Relaxed structures: P6/mmm TaB2(10-11) on P63/mmc Zr2InN(10-10)

7 cells of TaB2(10-11) on 2 of Zr2InN(10-10), with [01-1-1] along [1-210]; the film is strained by +4.8% and +1.7% in the plane and −0.8% along its normal. The learned potential PET-MAD placed the film on the substrate, for up to three pairs of terminations. DFT then relaxed up to 6 Å on each side of the interface, with the rest of the substrate held and the rest of the film rigid, and the same atoms of each slab alone.

The interface (84 B, 20 In, 20 N, 42 Ta and 40 Zr atoms), relaxed in r2SCAN+rVV10:
206
Lattice="-6.5708 0 0 -3.2854 -14.8756 0 0 0 40.32" pbc="T T F"
In -6.565 -3.721 6.528
In -3.28 -3.721 6.528
Zr -4.925 -6.173 7.665
Zr -1.64 -6.173 7.665
Zr -4.921 -1.269 7.665
Zr -1.635 -1.269 7.665
N -6.567 -7.418 8.406
N -3.282 -7.418 8.406
N -6.568 -0.024 8.403
N -3.282 -0.024 8.403
Zr -8.215 -13.706 9.391
Zr -4.929 -13.706 9.391
Zr -8.211 -8.609 9.397
Zr -4.926 -8.609 9.397
In -4.93 -3.719 9.407
In -1.645 -3.719 9.407
In -6.566 -11.157 10.119
In -3.281 -11.157 10.119
Zr -6.572 -6.171 10.405
Zr -3.286 -6.171 10.405
Zr -6.569 -1.267 10.406
Zr -3.283 -1.267 10.406
N -8.212 -14.838 11.298
N -4.927 -14.838 11.298
N -8.212 -7.469 11.3
N -4.927 -7.469 11.3
Zr -6.573 -13.604 12.244
Zr -3.288 -13.604 12.244
Zr -6.569 -8.712 12.245
Zr -3.283 -8.712 12.245
In -6.579 -3.718 12.28
In -3.293 -3.718 12.28
In -8.213 -11.157 13.181
In -4.928 -11.157 13.181
Zr -4.928 -6.187 13.181
Zr -1.643 -6.187 13.181
Zr -4.928 -1.251 13.181
Zr -1.643 -1.251 13.181
N -6.571 -7.438 14.129
N -3.285 -7.438 14.129
N -3.285 0 14.129
N 0 0 14.129
Zr -8.213 -13.625 15.078
Zr -4.928 -13.625 15.078
Zr -8.213 -8.688 15.078
Zr -4.928 -8.688 15.078
In -4.928 -3.719 15.078
In -1.643 -3.719 15.078
In -6.608 -11.16 15.88
In -3.247 -11.155 15.86
Zr -6.574 -6.167 15.988
Zr -3.294 -6.163 15.985
Zr -6.563 -1.263 15.996
Zr -3.276 -1.259 15.998
N -4.941 -7.385 16.98
N -1.655 -7.396 16.966
N -4.913 -0.029 16.991
N -1.633 -0.04 16.995
Zr -6.553 -13.632 17.947
Zr -3.276 -13.645 17.917
Zr -6.588 -8.66 17.905
Zr -3.309 -8.646 17.887
In -6.561 -3.713 17.99
In -3.292 -3.713 17.985
In -4.913 -11.139 18.341
In -8.234 -11.144 18.578
Zr -1.671 -6.161 18.808
Zr -4.903 -1.257 18.843
Zr -4.949 -6.18 18.856
Zr -1.614 -1.262 18.857
N -6.628 -7.301 19.723
N -3.301 -7.331 19.742
N -6.489 -0.101 19.753
N -3.261 -0.145 19.773
Zr -8.225 -8.486 20.712
Zr -8.115 -13.759 20.752
In -6.395 -11.181 20.873
In -3.393 -11.095 20.92
Zr -4.877 -14.054 20.987
Zr -5.019 -8.319 20.981
B -6.971 -7.62 22.842
B -6.608 -13.981 22.9
B -2.799 -5.477 22.913
B -5.185 -3.361 22.898
B -0.993 -1.208 22.875
B -8.909 -11.87 22.979
B -4.624 -9.709 22.993
B -7.771 -6.093 23.248
B -3.575 -3.969 23.169
B -5.953 -1.854 23.229
Ta -5.289 -5.765 23.32
Ta -1.114 -3.673 23.328
Ta -3.481 -1.556 23.333
Ta -9.143 -14.311 23.4
Ta -4.865 -12.14 23.379
Ta -7.175 -10.017 23.375
Ta -2.933 -7.89 23.376
B -5.024 -14.605 23.496
B -7.365 -12.49 23.521
B -5.404 -8.215 23.524
B -3.072 -10.355 23.567
B -6.985 -5.237 24.945
B -2.775 -3.119 24.949
B -4.218 -13.74 24.987
B -6.538 -11.623 24.988
B -2.277 -9.494 24.994
B -4.635 -7.353 24.964
B -5.135 -1.01 24.965
Ta -6.692 -14.068 25.311
Ta -9.017 -11.938 25.344
Ta -4.762 -9.797 25.342
Ta -7.094 -7.675 25.291
Ta -2.885 -5.543 25.331
Ta -5.266 -3.428 25.329
Ta -1.065 -1.309 25.313
B -5.398 -5.859 25.622
B -1.185 -3.749 25.629
B -3.546 -1.641 25.63
B -9.187 -14.397 25.673
B -4.97 -12.256 25.688
B -7.286 -10.13 25.683
B -3.049 -7.995 25.664
B -8.355 -13.526 27.037
B -4.127 -11.393 27.041
B -6.464 -9.253 27.026
B -2.239 -7.135 27.023
B -4.587 -5.012 27.015
B -6.938 -2.889 27.02
B -2.72 -0.768 27.019
Ta -4.282 -13.844 27.381
Ta -6.643 -11.724 27.39
Ta -2.401 -9.589 27.394
Ta -4.745 -7.454 27.378
Ta -7.087 -5.335 27.369
Ta -2.87 -3.212 27.37
Ta -5.218 -1.091 27.377
B -6.771 -14.153 27.71
B -9.117 -12.028 27.71
B -4.893 -9.903 27.71
B -7.24 -7.777 27.71
B -3.016 -5.652 27.71
B -5.363 -3.527 27.71
B -1.139 -1.402 27.71
B -5.969 -13.313 29.079
B -8.316 -11.188 29.079
B -4.092 -9.063 29.079
B -6.438 -6.938 29.079
B -2.214 -4.813 29.079
B -4.561 -2.688 29.079
B -0.337 -0.563 29.079
Ta -8.47 -13.643 29.426
Ta -4.246 -11.518 29.426
Ta -6.593 -9.393 29.426
Ta -2.369 -7.268 29.426
Ta -4.715 -5.143 29.426
Ta -7.062 -3.018 29.426
Ta -2.838 -0.893 29.426
B -4.396 -13.963 29.766
B -6.742 -11.838 29.766
B -2.518 -9.713 29.766
B -4.865 -7.588 29.766
B -7.212 -5.463 29.766
B -2.988 -3.338 29.766
B -5.334 -1.213 29.766
B -3.572 -13.11 31.143
B -5.919 -10.985 31.143
B -8.266 -8.86 31.143
B -4.042 -6.735 31.143
B -6.388 -4.61 31.143
B -2.164 -2.485 31.143
B -4.511 -0.36 31.143
Ta -6.069 -13.434 31.459
Ta -8.416 -11.309 31.459
Ta -4.192 -9.184 31.459
Ta -6.539 -7.059 31.459
Ta -2.314 -4.934 31.459
Ta -4.661 -2.809 31.459
Ta -0.437 -0.684 31.459
B -8.546 -13.734 31.823
B -4.322 -11.609 31.823
B -6.669 -9.484 31.823
B -2.445 -7.359 31.823
B -4.791 -5.234 31.823
B -7.138 -3.109 31.823
B -2.914 -0.984 31.823
Ta -3.655 -13.213 33.439
Ta -6.002 -11.088 33.439
Ta -8.348 -8.962 33.439
Ta -4.124 -6.837 33.439
Ta -6.471 -4.712 33.439
Ta -2.247 -2.587 33.439
Ta -4.593 -0.462 33.439
B -7.741 -12.895 33.512
B -3.517 -10.77 33.512
B -5.864 -8.645 33.512
B -1.64 -6.52 33.512
B -3.986 -4.395 33.512
B -6.333 -2.269 33.512
B -2.109 -0.144 33.512
B -6.114 -13.475 33.824
B -8.461 -11.349 33.824
B -4.237 -9.224 33.824
B -6.583 -7.099 33.824
B -2.359 -4.974 33.824
B -4.706 -2.849 33.824
B -0.482 -0.724 33.824

The strained slab of P6/mmm TaB2(10-11) alone (84 B and 42 Ta atoms), relaxed in r2SCAN+rVV10:
126
Lattice="-6.5708 0 0 -3.2854 -14.8756 0 0 0 24" pbc="T T F"
B -6.603 -13.98 6.561
B -8.95 -11.855 6.561
B -4.726 -9.73 6.561
B -7.072 -7.605 6.561
B -2.848 -5.48 6.561
B -5.195 -3.355 6.561
B -0.971 -1.23 6.561
B -5.001 -14.584 6.896
B -7.347 -12.458 6.895
B -3.123 -10.333 6.896
B -5.47 -8.208 6.896
B -7.817 -6.083 6.896
B -3.593 -3.958 6.896
B -5.939 -1.833 6.896
Ta -9.095 -14.269 6.968
Ta -4.871 -12.144 6.968
Ta -7.217 -10.019 6.968
Ta -2.993 -7.894 6.968
Ta -5.34 -5.769 6.968
Ta -1.116 -3.644 6.968
Ta -3.463 -1.519 6.968
B -4.207 -13.747 8.572
B -6.554 -11.622 8.572
B -2.33 -9.497 8.572
B -4.676 -7.372 8.572
B -7.023 -5.247 8.572
B -2.799 -3.122 8.572
B -5.146 -0.997 8.572
Ta -6.689 -14.059 8.948
Ta -9.036 -11.934 8.948
Ta -4.812 -9.809 8.948
Ta -7.159 -7.684 8.948
Ta -2.935 -5.559 8.948
Ta -5.281 -3.434 8.948
Ta -1.057 -1.309 8.948
B -9.183 -14.372 9.25
B -4.959 -12.247 9.25
B -7.305 -10.122 9.25
B -3.081 -7.997 9.25
B -5.428 -5.872 9.25
B -1.204 -3.747 9.25
B -3.551 -1.621 9.25
B -8.365 -13.513 10.632
B -4.141 -11.388 10.632
B -6.487 -9.262 10.632
B -2.264 -7.137 10.632
B -4.61 -5.012 10.632
B -6.957 -2.887 10.632
B -2.733 -0.762 10.632
Ta -4.283 -13.826 10.983
Ta -6.63 -11.701 10.983
Ta -2.406 -9.576 10.983
Ta -4.752 -7.45 10.983
Ta -7.099 -5.325 10.983
Ta -2.875 -3.2 10.983
Ta -5.222 -1.075 10.983
B -6.782 -14.148 11.316
B -9.129 -12.023 11.316
B -4.904 -9.898 11.316
B -7.251 -7.773 11.316
B -3.027 -5.648 11.316
B -5.374 -3.523 11.316
B -1.15 -1.398 11.316
B -5.98 -13.309 12.685
B -8.327 -11.184 12.685
B -4.103 -9.059 12.685
B -6.45 -6.933 12.685
B -2.225 -4.808 12.685
B -4.572 -2.683 12.685
B -0.348 -0.558 12.685
Ta -8.481 -13.639 13.031
Ta -4.257 -11.514 13.031
Ta -6.604 -9.389 13.031
Ta -2.38 -7.264 13.031
Ta -4.726 -5.138 13.031
Ta -7.073 -3.013 13.031
Ta -2.849 -0.888 13.031
B -4.407 -13.959 13.372
B -6.754 -11.834 13.372
B -2.53 -9.709 13.372
B -4.876 -7.583 13.372
B -7.223 -5.458 13.372
B -2.999 -3.333 13.372
B -5.345 -1.208 13.372
B -3.583 -13.106 14.749
B -5.93 -10.981 14.749
B -8.277 -8.856 14.749
B -4.053 -6.731 14.749
B -6.399 -4.605 14.749
B -2.175 -2.48 14.749
B -4.522 -0.355 14.749
Ta -6.08 -13.43 15.064
Ta -8.427 -11.305 15.064
Ta -4.203 -9.18 15.064
Ta -6.55 -7.055 15.064
Ta -2.326 -4.93 15.064
Ta -4.672 -2.804 15.064
Ta -0.448 -0.679 15.064
B -8.557 -13.73 15.428
B -4.333 -11.605 15.428
B -6.68 -9.479 15.428
B -2.456 -7.354 15.428
B -4.803 -5.229 15.428
B -7.149 -3.104 15.428
B -2.925 -0.979 15.428
Ta -3.666 -13.208 17.044
Ta -6.013 -11.083 17.044
Ta -8.359 -8.958 17.044
Ta -4.135 -6.833 17.044
Ta -6.482 -4.708 17.044
Ta -2.258 -2.583 17.044
Ta -4.605 -0.457 17.044
B -7.752 -12.89 17.117
B -3.528 -10.765 17.117
B -5.875 -8.64 17.117
B -1.651 -6.515 17.117
B -3.998 -4.39 17.117
B -6.344 -2.265 17.117
B -2.12 -0.14 17.117
B -6.125 -13.47 17.43
B -8.472 -11.345 17.43
B -4.248 -9.22 17.43
B -6.595 -7.095 17.43
B -2.37 -4.97 17.43
B -4.717 -2.845 17.43
B -0.493 -0.72 17.43
